Relaxed structures from a DFT study of these cases:
- an O vacancy with added N near the interface of amorphous HfO2 on amorphous InGa3Zn2O8
- an O vacancy near the interface of amorphous HfO2 on amorphous InGa3Zn2O8

They can include metastable forms and reference structures, such as a clean host or a free molecule. Learned potentials proposed many of the starting structures, and made any amorphous part.

A periodic cell (Ga30Hf40In10NO159Zn20, charge +4, net moment 1 μB), relaxed in r2SCAN:
260
Lattice="11 0 0 0 11 0 0 0 25.96" pbc="T T T"
Ga 0.909 4.799 0.221
O 0.646 1.292 0.38
Ga 1.854 9.317 0.565
O 4.575 5.7 0.708
O 4.333 10.966 0.652
O 0.571 8.016 0.823
O 3.509 8.433 0.89
Zn 4.78 1.876 0.999
O 10.304 5.806 0.954
In 9.754 2.42 1.105
O 7.686 9.937 1.315
Zn 7.28 0.832 1.728
O 1.883 5.486 1.684
O 7.224 5.855 1.695
Zn 7.118 7.932 1.791
In 9.834 9.792 1.831
O 1.075 10.34 1.937
Ga 1.424 1.283 2.13
O 6.253 2.6 2.145
Zn 5.756 4.557 2.092
Ga 4.538 9.766 2.098
O 3.18 2.013 2.178
Ga 0.565 6.749 2.281
O 9.022 7.792 2.326
O 0.603 3.028 2.372
O 9.322 0.821 2.46
Ga 8.928 5.581 2.548
In 3.512 6.759 2.459
O 8.894 3.699 2.557
Zn 2.681 3.825 2.717
O 5.276 8.074 2.843
O 5.814 0.06 2.982
O 1.758 7.855 3.146
O 4.284 4.909 3.376
O 3.386 10.161 3.484
O 10.614 5.792 3.558
Zn 4.077 1.006 3.717
Zn 7.576 2.842 3.668
Ga 1.539 9.662 3.731
Ga 0.2 4.061 3.89
O 1.177 0.757 4.049
O 10.308 9.63 3.983
O 8.188 6.047 4.29
In 10.086 0.787 4.503
In 9.053 7.955 4.507
Ga 6.758 10.668 4.503
O 1.933 4.271 4.561
Ga 5.451 7.902 4.714
O 7.104 8.902 4.707
O 8.021 1.013 4.935
O 3.496 6.922 4.872
O 10.253 2.966 5.025
O 6.625 3.556 5.135
Ga 3.495 5.074 5.164
O 3.69 2.003 5.251
Ga 7.212 5.206 5.562
O 1.617 9.345 5.587
O 5.897 6.457 5.721
O 5.869 0.287 5.992
In 1.886 1.318 5.99
Ga 2.76 8.053 6.107
Zn 5.06 2.918 6.176
O 4.567 8.735 6.343
O 9.71 7.935 6.48
O 10.798 0.359 6.552
Zn 0.001 9.35 6.661
Ga 7.451 1.186 6.772
Ga 10.402 3.426 6.796
O 4.078 4.55 6.849
Ga 4.709 10.433 7.106
O 1.028 2.702 7.306
O 7.883 5.233 7.309
O 10.478 5.177 7.287
O 3.005 0.094 7.38
Zn 5.637 7.269 7.408
O 6.274 2.358 7.619
O 9.047 2.353 7.578
Ga 9.076 6.648 7.632
O 1.993 7.48 7.681
O 8.275 10.815 7.798
Ga 9.911 0.656 8.21
Zn 0.908 5.921 8.184
O 7.361 7.695 8.266
O 5.713 10.464 8.649
In 7.647 3.653 8.711
O 0.326 9.889 8.672
Ga 4.213 4.727 8.763
Ga 7.402 9.483 8.849
O 4.514 6.711 8.885
Ga 2.142 10.416 8.862
Zn 1.781 2.7 8.987
Zn 5.427 1.587 9.213
O 3.76 2.94 9.193
O 10.134 6.929 9.238
Ga 2.803 7.458 9.41
O 3.391 9.24 9.537
O 5.976 4.675 9.643
O 2.329 5.538 9.551
O 1.903 0.838 9.972
Ga 10.65 8.702 9.983
O 9.904 1.115 10.055
O 8.888 9.418 10.127
O 7.114 2.108 10.152
In 6.302 6.707 10.18
O 8.793 4.211 10.477
O 6.366 8.891 10.502
O 1.283 7.863 10.599
Ga 4.804 9.956 10.604
O 1.154 3.26 10.733
Ga 9.481 5.918 10.711
O 4.772 0.776 10.811
Ga 8.3 1.019 11.021
Zn 0.474 0.364 11.122
In 3.251 2.104 11.223
Ga 1.801 4.983 11.305
O 8.111 6.943 11.262
Zn 7.14 3.502 11.665
O 10.878 5.322 11.747
Ga 7.893 8.889 11.671
In 10.321 3.074 11.793
O 3.391 4.107 11.812
O 5.092 6.66 11.893
O 10.961 9.581 11.854
O 7.663 10.785 12.222
O 4.398 9.418 12.326
O 8.431 2.226 12.522
Ga 1.028 8.081 12.493
Ga 4.749 5.04 12.559
O 10.94 1.224 12.77
O 1.954 6.341 12.811
O 2.728 1.081 12.94
Zn 5.576 8.125 13.114
O 6.022 3.872 13.153
O 7.458 8.416 13.39
O 0.634 3.598 13.532
O 10.546 7.471 13.536
Zn 3.349 10.347 13.519
Zn 10.264 10.402 13.461
Hf 0.133 5.541 13.887
O 9.03 5.239 14.019
O 2.048 8.717 14.013
Hf 7.382 0.754 14.081
Hf 1.394 1.847 14.191
Zn 8.679 7.255 14.237
O 4.089 5.298 14.309
Hf 3.1 7.005 14.612
O 8.914 10.73 14.795
O 5.684 1.822 14.909
O 4.898 7.909 14.937
O 0.483 10.948 15.021
O 2.97 2.787 15.239
Hf 4.873 3.671 15.192
O 6.239 10.41 15.217
O 8.455 2.153 15.284
O 1.543 5.89 15.352
O 3.15 10.745 15.429
Hf 8.287 4.112 15.509
O 6.495 4.82 15.921
O 10.504 4.383 16.038
O 0.62 2.164 16.108
Hf 1.562 9.59 16.112
Hf 9.949 0.958 16.156
N 10.214 5.613 16.172
O 8.034 7.61 16.151
Hf 4.833 0.474 16.303
Hf 6.259 8.645 16.308
O 2.708 7.742 16.586
O 10.992 8.187 16.644
Hf 2.254 2.873 17.203
O 4.446 3.623 17.162
Hf 0.985 6.534 17.211
O 8.473 4.364 17.482
O 4.881 9.729 17.514
O 10.096 10.453 17.502
O 5.498 7.215 17.628
O 6.148 1.18 17.688
Hf 9.154 8.486 17.732
O 3.549 1.419 17.809
O 9.578 1.931 17.915
Hf 6.882 5.698 17.883
O 7.474 9.599 17.887
O 2.138 10.003 17.928
O 1.942 4.718 17.954
Hf 3.726 8.116 18.421
O 1.163 1.789 18.702
O 8.249 6.875 18.736
Hf 5.274 2.711 18.849
O 10.775 5.717 18.768
Hf 10.109 3.676 18.884
O 1.713 7.484 18.979
Hf 10.221 0.489 19.254
O 6.037 4.645 19.273
Hf 6.622 10.975 19.316
Hf 2.718 0.403 19.401
O 10.192 8.361 19.503
O 3.822 6.357 19.61
O 7.021 2.042 19.866
O 4.726 0.905 20.001
Hf 1.805 5.572 19.965
O 3.47 9.393 20.044
O 8.805 4.484 20.07
O 8.534 10.764 20.12
O 0.83 10.727 20.225
O 0.691 3.923 20.344
O 4.159 3.381 20.417
Hf 9.5 6.433 20.413
O 9.882 2.122 20.488
Hf 0.925 8.73 20.581
O 6.27 9.737 20.953
O 2.417 1.56 21.185
Hf 4.753 5.262 21.151
O 0.447 6.718 21.239
Hf 7.741 3.187 21.343
O 8.171 7.631 21.337
Hf 0.616 2.281 21.563
O 2.695 5.531 21.757
Hf 8.211 9.571 21.836
O 6.672 4.848 21.87
Hf 4.468 9.005 21.879
Hf 4.258 1.977 22.048
O 5.357 7.125 21.953
O 10.377 9.388 21.957
O 2.356 8.376 22.089
O 9.151 5.514 22.345
O 6.291 2.128 22.511
O 4.284 10.922 22.519
O 4.302 3.946 22.895
Hf 7.282 6.587 22.9
O 8.759 2.741 23.021
O 0.533 3.455 23.143
Hf 1.698 6.716 23.107
O 0.473 0.903 23.229
O 7.273 8.634 23.481
O 8.762 10.696 23.493
Hf 10.764 10.11 23.79
Hf 9.681 4.365 23.923
O 3.22 1.675 24.027
O 0.404 8.153 23.981
O 4.345 8.873 24.009
Hf 7.13 2.152 24.43
O 5.868 5.925 24.435
O 3.174 6.334 24.398
O 0.371 5.748 24.519
O 8.596 6.41 24.629
Hf 3.96 10.815 24.561
O 6.112 0.251 24.652
Hf 1.308 2.149 24.68
Hf 4.187 4.437 24.798
O 1.941 10.246 24.944
O 8.073 3.853 25.132
Hf 7.55 9.923 25.12
O 5.453 2.954 25.402
Hf 10.241 7.306 25.405
Hf 4.704 7.41 25.363
O 10.717 3.458 25.538
O 2.377 3.788 25.48
O 9.647 9.363 25.525
Zn 7.255 5.448 25.802
O 8.212 1.183 25.913
O 6.399 8.321 25.957

A periodic cell (Ga30Hf40In10NO159Zn20, charge +2, net moment 1 μB), relaxed in r2SCAN:
260
Lattice="11 0 0 0 11 0 0 0 25.96" pbc="T T T"
Ga 0.892 4.813 0.215
O 0.642 1.303 0.365
Ga 1.838 9.331 0.555
O 4.538 5.717 0.725
O 4.301 10.975 0.653
O 0.604 7.99 0.786
O 10.294 5.808 0.947
O 3.487 8.446 0.906
Zn 4.779 1.874 1
In 9.732 2.437 1.086
O 7.709 9.941 1.32
Zn 7.293 0.837 1.723
O 1.856 5.489 1.695
O 7.202 5.864 1.709
Zn 7.105 7.962 1.792
In 9.795 9.815 1.835
O 1.036 10.341 1.928
Ga 1.405 1.287 2.115
O 6.234 2.617 2.142
Zn 5.73 4.57 2.087
Ga 4.517 9.769 2.096
O 3.162 2.014 2.173
Ga 0.523 6.763 2.273
O 9.072 7.777 2.334
O 0.594 3.032 2.359
O 9.337 0.861 2.465
Ga 8.909 5.603 2.542
In 3.479 6.765 2.461
O 8.904 3.717 2.561
Zn 2.656 3.826 2.707
O 5.248 8.076 2.854
O 5.779 0.056 2.983
O 1.715 7.858 3.158
O 4.255 4.906 3.379
O 3.35 10.164 3.474
Zn 7.556 2.866 3.635
O 10.6 5.791 3.564
Zn 4.057 1.006 3.705
Ga 1.508 9.669 3.726
Ga 0.172 4.061 3.869
O 1.17 0.769 4.046
O 10.297 9.656 3.999
O 8.178 6.061 4.298
In 10.078 0.808 4.496
In 9.06 7.961 4.495
Ga 6.748 10.669 4.482
O 1.905 4.247 4.569
Ga 5.454 7.901 4.707
O 7.104 8.905 4.702
O 8.013 1.008 4.932
O 3.471 6.908 4.871
O 10.248 2.97 5.029
O 6.624 3.566 5.123
O 3.691 2.008 5.244
Ga 3.464 5.059 5.154
Ga 7.206 5.212 5.561
O 1.607 9.351 5.587
O 5.889 6.463 5.727
O 5.862 0.283 5.978
In 1.885 1.341 5.979
Ga 2.746 8.053 6.09
Zn 5.066 2.921 6.163
O 4.554 8.735 6.327
O 9.709 7.941 6.477
O 10.803 0.373 6.554
Zn 10.991 9.365 6.654
Ga 7.441 1.176 6.758
Ga 10.408 3.434 6.794
O 4.07 4.548 6.838
Ga 4.703 10.433 7.092
O 1.032 2.713 7.314
O 7.891 5.232 7.304
O 10.481 5.185 7.278
O 3.003 0.105 7.37
Zn 5.627 7.286 7.405
O 6.286 2.358 7.603
O 9.058 2.362 7.581
Ga 9.078 6.651 7.627
O 1.994 7.48 7.673
O 8.281 10.818 7.789
Ga 9.91 0.669 8.203
Zn 0.907 5.929 8.177
O 7.364 7.693 8.256
O 5.722 10.441 8.618
In 7.655 3.648 8.707
Ga 4.217 4.728 8.743
O 0.336 9.883 8.667
Ga 7.401 9.483 8.837
O 4.512 6.716 8.88
Ga 2.145 10.424 8.852
Zn 1.777 2.703 9.002
Zn 5.442 1.58 9.197
O 3.753 2.955 9.19
O 10.145 6.928 9.235
Ga 2.805 7.463 9.401
O 2.326 5.539 9.537
O 3.394 9.243 9.515
O 5.981 4.683 9.601
O 1.919 0.839 9.974
O 9.916 1.101 10.048
Ga 10.656 8.707 9.983
O 7.132 2.117 10.147
O 8.887 9.417 10.115
In 6.316 6.701 10.169
O 8.805 4.212 10.486
O 6.365 8.889 10.491
O 1.295 7.861 10.595
Ga 4.798 9.948 10.607
Ga 9.498 5.912 10.713
O 4.78 0.762 10.785
O 1.148 3.252 10.752
Ga 8.31 1.023 11.009
Zn 0.48 0.38 11.116
In 3.289 2.105 11.214
O 8.127 6.944 11.241
Ga 1.808 4.988 11.287
Zn 7.188 3.516 11.667
O 10.91 5.318 11.743
Ga 7.888 8.903 11.661
O 3.374 4.109 11.813
O 10.973 9.587 11.827
In 10.351 3.083 11.874
O 5.109 6.638 11.874
O 7.664 10.799 12.215
O 4.363 9.379 12.305
O 8.471 2.215 12.517
Ga 1.061 8.095 12.49
Ga 4.739 5.03 12.552
O 0.028 1.228 12.79
O 1.987 6.35 12.803
O 2.847 1.118 12.971
O 5.988 3.822 13.088
Zn 5.573 8.11 13.101
O 7.457 8.396 13.359
Zn 10.261 10.378 13.445
O 10.569 7.497 13.528
Zn 3.397 10.335 13.544
O 0.652 3.593 13.636
Hf 0.166 5.57 13.88
O 9.132 5.216 13.969
O 2.073 8.709 14.015
Hf 7.404 0.815 14.085
Hf 1.49 1.828 14.212
Zn 8.665 7.21 14.201
O 4.152 5.312 14.323
Hf 3.115 6.996 14.629
O 8.886 10.713 14.768
O 5.723 1.848 14.925
O 4.888 7.939 14.921
O 0.462 10.849 14.966
Hf 5.073 3.748 15.205
O 6.212 10.444 15.213
O 8.539 2.174 15.26
O 1.568 5.835 15.342
O 3.078 2.854 15.399
O 3.109 10.801 15.423
Hf 8.566 4.17 15.634
O 6.757 4.951 15.7
Hf 9.946 0.889 16.132
O 0.68 1.973 16.084
O 8.05 7.697 16.061
Hf 1.53 9.546 16.11
Hf 4.81 0.518 16.294
N 10.277 5.316 16.306
Hf 6.254 8.664 16.301
O 2.691 7.733 16.574
O 10.982 8.111 16.628
O 10.677 4.058 16.694
Hf 2.078 2.908 17.228
O 5.074 3.886 17.209
Hf 0.94 6.433 17.192
O 4.86 9.755 17.512
O 10.098 10.377 17.476
O 8.303 4.231 17.648
O 5.466 7.203 17.578
O 6.123 1.16 17.696
Hf 9.117 8.412 17.706
O 3.57 1.661 17.832
O 9.552 1.831 17.902
Hf 6.719 5.551 17.853
O 7.453 9.56 17.894
O 2.147 10.066 17.881
O 2.131 4.777 17.994
Hf 3.706 8.102 18.416
O 1.124 1.78 18.687
O 8.194 6.78 18.654
O 10.785 5.687 18.812
Hf 5.309 2.733 18.888
Hf 10.027 3.633 18.852
O 1.691 7.485 18.971
Hf 10.182 0.417 19.244
Hf 6.58 10.944 19.3
Hf 2.716 0.434 19.367
O 6.081 4.666 19.494
O 10.151 8.333 19.492
O 3.842 6.408 19.648
O 7.005 2.022 19.875
O 4.701 0.886 19.985
Hf 1.795 5.568 19.965
O 3.447 9.403 20.022
O 8.487 10.739 20.107
O 8.834 4.466 20.166
O 0.834 10.697 20.179
O 0.711 3.893 20.309
O 4.148 3.381 20.44
Hf 9.456 6.431 20.392
O 9.887 2.065 20.457
Hf 0.906 8.706 20.558
O 6.231 9.729 20.954
O 2.394 1.54 21.163
Hf 4.756 5.275 21.187
O 0.418 6.714 21.243
Hf 7.667 3.22 21.347
O 8.115 7.635 21.312
Hf 0.593 2.284 21.529
O 2.677 5.535 21.76
Hf 8.177 9.57 21.836
Hf 4.431 9.005 21.868
O 10.34 9.404 21.929
O 6.651 4.854 21.998
O 5.337 7.139 21.989
Hf 4.225 1.981 22.052
O 2.33 8.378 22.074
O 9.145 5.595 22.387
O 6.249 2.118 22.517
O 4.262 10.923 22.517
O 4.268 3.947 22.913
Hf 7.277 6.617 22.933
O 8.728 2.77 22.99
O 0.497 3.459 23.121
Hf 1.673 6.719 23.098
O 0.459 0.907 23.218
O 7.269 8.652 23.492
O 8.743 10.706 23.489
Hf 10.733 10.12 23.765
Hf 9.666 4.378 23.905
O 3.195 1.677 24.018
O 0.372 8.162 23.951
O 4.307 8.881 24.004
Hf 7.117 2.17 24.432
O 3.145 6.34 24.397
O 0.352 5.755 24.511
O 5.841 5.938 24.465
Hf 3.948 10.82 24.558
O 6.096 0.263 24.67
Hf 1.286 2.162 24.662
O 8.564 6.449 24.671
Hf 4.17 4.458 24.808
O 1.929 10.251 24.937
O 8.059 3.877 25.115
Hf 7.537 9.937 25.155
O 5.436 2.968 25.407
Hf 10.233 7.324 25.398
Hf 4.682 7.43 25.368
O 10.702 3.47 25.525
O 2.357 3.797 25.477
O 9.651 9.375 25.518
Zn 7.24 5.459 25.817
O 8.224 1.221 25.881
O 6.344 8.354 25.947

A periodic cell (Ga30Hf40In10NO159Zn20, charge +3), relaxed in r2SCAN:
260
Lattice="11 0 0 0 11 0 0 0 25.96" pbc="T T T"
Ga 0.903 4.804 0.227
O 0.652 1.287 0.389
Ga 1.857 9.307 0.572
O 4.565 5.692 0.694
O 4.334 10.964 0.655
O 0.665 7.927 0.751
O 10.294 5.789 0.943
O 3.521 8.434 0.904
Zn 4.792 1.869 1.011
In 9.745 2.426 1.11
O 7.701 9.931 1.323
Zn 7.296 0.833 1.733
O 1.871 5.476 1.703
O 7.227 5.863 1.688
Zn 7.122 7.953 1.813
In 9.792 9.82 1.86
O 1.031 10.311 1.933
Ga 1.417 1.274 2.137
O 6.241 2.613 2.145
Zn 5.761 4.568 2.096
Ga 4.538 9.767 2.111
O 3.174 2.005 2.18
Ga 0.533 6.752 2.277
O 9.109 7.78 2.327
O 0.602 3.021 2.376
O 9.334 0.852 2.483
Ga 8.919 5.578 2.55
In 3.488 6.764 2.471
O 8.894 3.7 2.568
Zn 2.685 3.82 2.72
O 5.262 8.069 2.86
O 5.791 0.054 3.002
O 1.723 7.852 3.155
O 4.28 4.922 3.377
O 3.353 10.162 3.469
O 10.609 5.775 3.561
Zn 4.072 1.001 3.72
Zn 7.556 2.849 3.657
Ga 1.515 9.657 3.74
Ga 0.207 4.057 3.888
O 1.178 0.754 4.049
O 10.303 9.657 4.021
O 8.175 6.064 4.282
In 10.088 0.813 4.516
In 9.071 7.955 4.499
Ga 6.762 10.671 4.503
O 1.94 4.257 4.571
Ga 5.46 7.903 4.721
O 7.115 8.903 4.701
O 8.022 1.019 4.945
O 3.485 6.919 4.885
O 10.273 2.976 5.048
O 6.62 3.573 5.13
Ga 3.495 5.07 5.171
O 3.706 2.001 5.259
Ga 7.217 5.216 5.562
O 1.62 9.341 5.6
O 5.901 6.465 5.739
O 5.884 0.281 6.003
In 1.899 1.32 5.985
Ga 2.764 8.051 6.125
Zn 5.073 2.92 6.19
O 4.572 8.739 6.347
O 9.726 7.932 6.477
O 10.819 0.374 6.564
Zn 10.992 9.368 6.654
Ga 7.462 1.182 6.777
Ga 10.436 3.441 6.815
O 4.087 4.555 6.861
Ga 4.722 10.435 7.118
O 1.057 2.701 7.316
O 7.917 5.243 7.298
O 10.515 5.183 7.331
O 3.016 0.096 7.382
Zn 5.66 7.295 7.419
O 6.309 2.365 7.622
O 9.083 2.368 7.597
Ga 9.105 6.654 7.641
O 2.017 7.478 7.711
O 8.305 10.832 7.81
Ga 9.937 0.68 8.224
Zn 0.932 5.93 8.252
O 7.388 7.711 8.275
O 5.738 10.463 8.649
In 7.672 3.663 8.706
O 0.331 9.896 8.682
Ga 4.253 4.741 8.775
O 4.55 6.73 8.903
Ga 7.418 9.501 8.857
Ga 2.152 10.407 8.856
Zn 1.864 2.688 8.969
Zn 5.468 1.595 9.236
O 3.812 2.953 9.205
O 10.164 6.952 9.247
Ga 2.835 7.468 9.435
O 3.416 9.248 9.532
O 6.02 4.698 9.639
O 2.39 5.55 9.598
O 1.928 0.819 9.978
Ga 10.654 8.713 9.996
O 9.947 1.153 10.079
O 8.898 9.465 10.136
O 7.145 2.156 10.187
In 6.342 6.721 10.188
O 8.842 4.239 10.452
O 6.377 8.904 10.519
O 1.306 7.89 10.622
Ga 4.81 9.961 10.628
O 1.29 3.242 10.741
Ga 9.524 5.936 10.74
O 4.812 0.772 10.84
Ga 8.328 1.062 11.042
Zn 0.516 0.319 11.139
In 3.288 2.089 11.233
O 8.161 6.994 11.239
Ga 1.919 4.958 11.357
In 10.412 3.045 11.706
Zn 7.255 3.581 11.684
O 10.964 5.292 11.682
Ga 7.902 8.92 11.677
O 3.537 4.082 11.865
O 5.181 6.616 11.93
O 10.936 9.562 11.885
O 7.684 10.828 12.238
O 4.366 9.366 12.319
O 8.513 2.282 12.528
Ga 1.025 8.058 12.511
Ga 4.875 5.019 12.653
O 10.963 1.202 12.766
O 1.992 6.313 12.832
O 2.738 1.044 12.932
Zn 5.572 8.114 13.129
O 6.274 3.99 13.314
O 0.751 3.559 13.449
O 7.456 8.451 13.395
Zn 3.335 10.3 13.519
Zn 10.221 10.428 13.473
O 8.97 5.329 13.632
O 10.576 7.432 13.563
Hf 0.083 5.444 13.837
O 2.032 8.694 14.035
Hf 7.352 0.764 14.102
Hf 1.414 1.799 14.191
Zn 8.716 7.324 14.238
O 4.108 5.269 14.368
Hf 3.028 6.952 14.645
O 8.87 10.747 14.827
O 5.626 1.819 14.91
O 4.834 7.884 14.936
O 0.421 10.944 15.04
Hf 8.287 4.206 15.098
O 6.181 10.418 15.204
O 8.404 2.185 15.255
O 2.985 2.755 15.254
Hf 4.881 3.666 15.287
O 1.396 5.888 15.361
O 3.064 10.77 15.415
O 10.349 4.345 15.608
O 6.574 4.751 16.016
O 0.607 2.167 16.102
O 7.962 7.66 16.148
Hf 1.496 9.57 16.107
Hf 9.894 1.041 16.159
Hf 4.755 0.467 16.296
N 9.651 5.399 16.35
Hf 6.18 8.661 16.282
O 2.602 7.702 16.588
O 10.879 8.179 16.616
Hf 2.216 2.859 17.191
O 4.368 3.652 17.206
Hf 0.759 6.479 17.183
O 8.915 4.581 17.31
O 4.754 9.684 17.431
O 10.012 10.49 17.494
O 5.472 7.191 17.631
O 6.083 1.155 17.691
Hf 9.077 8.547 17.734
O 3.497 1.404 17.821
Hf 6.896 5.763 17.81
O 9.531 1.958 17.948
O 1.778 4.664 17.944
O 7.367 9.611 17.912
O 2.048 10.017 17.921
Hf 3.648 8.08 18.393
O 1.084 1.839 18.718
O 8.256 6.891 18.725
Hf 5.28 2.721 18.846
O 10.771 5.715 18.849
Hf 10.3 3.614 18.922
O 1.647 7.474 18.95
O 6.13 4.6 19.129
Hf 10.195 0.48 19.26
Hf 6.608 -0.001 19.359
Hf 2.71 0.382 19.414
O 10.155 8.396 19.482
O 3.776 6.309 19.581
O 7.021 2.046 19.868
O 4.718 0.901 20.008
O 8.83 4.42 19.96
Hf 1.776 5.601 19.956
O 3.464 9.387 20.004
O 8.519 10.766 20.14
O 0.818 10.741 20.238
O 4.208 3.398 20.423
O 0.741 3.916 20.42
Hf 9.465 6.383 20.4
O 9.91 2.105 20.519
Hf 0.862 8.727 20.576
O 6.258 9.74 20.974
O 2.437 1.562 21.165
Hf 4.694 5.275 21.197
O 0.404 6.725 21.25
Hf 7.765 3.221 21.328
O 8.174 7.615 21.343
Hf 0.629 2.236 21.6
O 6.638 4.859 21.808
O 2.667 5.55 21.76
O 5.331 7.135 21.944
Hf 4.441 9.012 21.878
Hf 8.197 9.557 21.861
O 10.359 9.393 21.957
Hf 4.275 1.982 22.06
O 2.338 8.382 22.061
O 9.095 5.418 22.286
O 6.293 2.139 22.498
O 4.272 10.926 22.517
O 4.28 3.961 22.901
Hf 7.266 6.578 22.894
O 8.755 2.73 23.017
Hf 1.687 6.73 23.12
O 0.492 0.883 23.244
O 0.535 3.43 23.162
O 7.28 8.613 23.488
O 8.76 10.68 23.51
Hf 10.752 10.103 23.804
Hf 9.674 4.357 23.927
O 3.223 1.675 24.027
O 0.384 8.152 23.967
O 4.328 8.872 24
Hf 7.144 2.145 24.432
O 5.865 5.919 24.42
O 3.167 6.334 24.39
O 0.361 5.74 24.503
O 8.618 6.382 24.578
Hf 3.964 10.814 24.57
O 6.114 0.239 24.652
Hf 1.315 2.149 24.7
Hf 4.187 4.439 24.823
O 1.948 10.24 24.954
O 8.062 3.864 25.118
Hf 7.545 9.914 25.165
O 5.449 2.946 25.394
Hf 10.239 7.305 25.411
Hf 4.704 7.416 25.37
O 10.714 3.453 25.541
O 2.374 3.789 25.494
O 9.661 9.347 25.538
Zn 7.26 5.467 25.797
O 8.237 1.202 25.889
O 6.386 8.304 25.939
